Relaxed surfaces of SrPd6Ga4 (P-6m2)

Miller indices refer to the conventional cell with roughly a = 7.4 Å, c = 4.0 Å. A slab's termination, or an adsorbate's site, needn't be the most stable one. Unless it was free, the lattice is the bulk crystal's, which may come from another functional.

A (0001) slab (8 Ga, 12 Pd and 2 Sr atoms), relaxed in RPBE with the first 11 atoms held:
22
Lattice="7.4565 0 0 -3.7283 6.4576 0 0 0 21.4709" pbc="T T F"
Sr 0 0 6.336
Ga 0 4.305 6.48
Pd 3.728 0.453 6.577
Pd 2.256 3.002 6.577
Pd 5.2 3.002 6.577
Ga 2.262 1.306 8.474
Ga 5.195 1.306 8.474
Pd 0 2.603 8.474
Ga 3.728 3.846 8.474
Pd -1.474 5.156 8.474
Pd 1.474 5.156 8.474
Sr 0 0 10.524
Pd 3.728 0.428 10.47
Pd 2.235 3.015 10.47
Pd 5.222 3.015 10.47
Ga 0 4.305 10.52
Pd 0 2.543 12.404
Pd -1.526 5.186 12.404
Pd 1.526 5.186 12.404
Ga 2.288 1.321 12.54
Ga 5.169 1.321 12.54
Ga 3.728 3.816 12.54

A (0001) slab (8 Ga, 12 Pd and 2 Sr atoms), relaxed in RPBE with the first 11 atoms held:
22
Lattice="7.4565 0 0 -3.7283 6.4576 0 0 0 21.4709" pbc="T T F"
Ga 2.274 1.313 6.426
Ga 5.183 1.313 6.426
Ga 3.728 3.832 6.426
Pd 0 2.546 6.57
Pd -1.523 5.185 6.57
Pd 1.523 5.185 6.57
Sr 0 0 8.474
Pd 3.728 0.427 8.474
Pd 2.234 3.015 8.474
Pd 5.223 3.015 8.474
Ga 0 4.305 8.474
Ga 2.234 1.29 10.466
Ga 5.223 1.29 10.466
Pd 0 2.584 10.52
Ga 3.728 3.878 10.466
Pd -1.491 5.166 10.52
Pd 1.491 5.166 10.52
Pd 3.728 0.465 12.367
Pd 2.267 2.996 12.367
Pd 5.189 2.996 12.367
Ga 0 4.305 12.491
Sr 0 0 12.641

A (0001) slab with O added as an adsorbate (8 Ga, 1 O, 12 Pd and 2 Sr atoms), relaxed in RPBE with the first 11 atoms held:
23
Lattice="7.4565 0 0 -3.7283 6.4576 0 0 0 21.4709" pbc="T T F"
Sr 0 0 6.336
Ga 0 4.305 6.48
Pd 3.728 0.453 6.577
Pd 2.256 3.002 6.577
Pd 5.2 3.002 6.577
Ga 2.262 1.306 8.474
Ga 5.195 1.306 8.474
Pd 0 2.603 8.474
Ga 3.728 3.846 8.474
Pd -1.474 5.156 8.474
Pd 1.474 5.156 8.474
Pd 3.728 0.435 10.48
Pd 2.242 3.01 10.481
Pd 5.215 3.01 10.481
Ga 0 4.305 10.508
Sr 0 -0.001 10.569
Pd 0 2.583 12.409
Pd -1.491 5.165 12.409
Pd 1.491 5.165 12.409
Ga 2.242 1.293 12.577
Ga 5.215 1.293 12.577
Ga 3.728 3.869 12.579
O 3.729 2.151 13.544

A (0001) slab with CO added as an adsorbate (1 C, 8 Ga, 1 O, 12 Pd and 2 Sr atoms), relaxed in RPBE with the first 11 atoms held:
24
Lattice="7.4565 0 0 -3.7283 6.4576 0 0 0 21.4709" pbc="T T F"
Ga 2.274 1.313 6.426
Ga 5.183 1.313 6.426
Ga 3.728 3.832 6.426
Pd 0 2.546 6.57
Pd -1.523 5.185 6.57
Pd 1.523 5.185 6.57
Sr 0 0 8.474
Pd 3.728 0.427 8.474
Pd 2.234 3.015 8.474
Pd 5.223 3.015 8.474
Ga 0 4.305 8.474
Ga 2.204 1.272 10.419
Ga 5.253 1.272 10.419
Ga 3.728 3.913 10.419
Pd 0 2.593 10.568
Pd -1.483 5.161 10.568
Pd 1.483 5.161 10.568
Pd 3.728 0.491 12.385
Pd 2.29 2.982 12.384
Pd 5.167 2.983 12.384
Ga 0 4.305 12.552
Sr 0 0 12.688
C 3.729 2.152 13.713
O 3.729 2.152 14.91

A (0001) slab with CO added as an adsorbate (1 C, 8 Ga, 1 O, 12 Pd and 2 Sr atoms), relaxed in RPBE with the first 11 atoms held:
24
Lattice="7.4565 0 0 -3.7283 6.4576 0 0 0 21.4709" pbc="T T F"
Ga 2.274 1.313 6.426
Ga 5.183 1.313 6.426
Ga 3.728 3.832 6.426
Pd 0 2.546 6.57
Pd -1.523 5.185 6.57
Pd 1.523 5.185 6.57
Sr 0 0 8.474
Pd 3.728 0.427 8.474
Pd 2.234 3.015 8.474
Pd 5.223 3.015 8.474
Ga 0 4.305 8.474
Ga 2.224 1.284 10.461
Ga 5.196 1.327 10.488
Pd -0.026 2.589 10.541
Ga 3.749 3.835 10.486
Pd -1.499 5.14 10.54
Pd 1.507 5.175 10.517
Pd 3.708 0.447 12.351
Pd 2.244 2.988 12.351
Ga 0.038 4.326 12.5
Pd 5.209 3.007 12.59
Sr 3.719 6.451 12.667
C 5.14 2.962 14.506
O 4.988 2.875 15.658

A (0001) slab with CO added as an adsorbate (1 C, 8 Ga, 1 O, 12 Pd and 2 Sr atoms), relaxed in RPBE with the first 11 atoms held:
24
Lattice="7.4565 0 0 -3.7283 6.4576 0 0 0 21.4709" pbc="T T F"
Ga 2.274 1.313 6.426
Ga 5.183 1.313 6.426
Ga 3.728 3.832 6.426
Pd 0 2.546 6.57
Pd -1.523 5.185 6.57
Pd 1.523 5.185 6.57
Sr 0 0 8.474
Pd 3.728 0.427 8.474
Pd 2.234 3.015 8.474
Pd 5.223 3.015 8.474
Ga 0 4.305 8.474
Ga 2.205 1.273 10.415
Ga 5.214 1.297 10.463
Pd 0 2.589 10.529
Ga 3.73 3.867 10.463
Pd -1.486 5.163 10.529
Pd 1.499 5.17 10.601
Pd 5.213 3.01 12.347
Pd 3.654 0.445 12.451
Pd 2.213 2.942 12.451
Ga -0.016 4.296 12.56
Sr 3.649 6.412 12.769
C 2.406 1.389 13.748
O 1.699 0.981 14.636
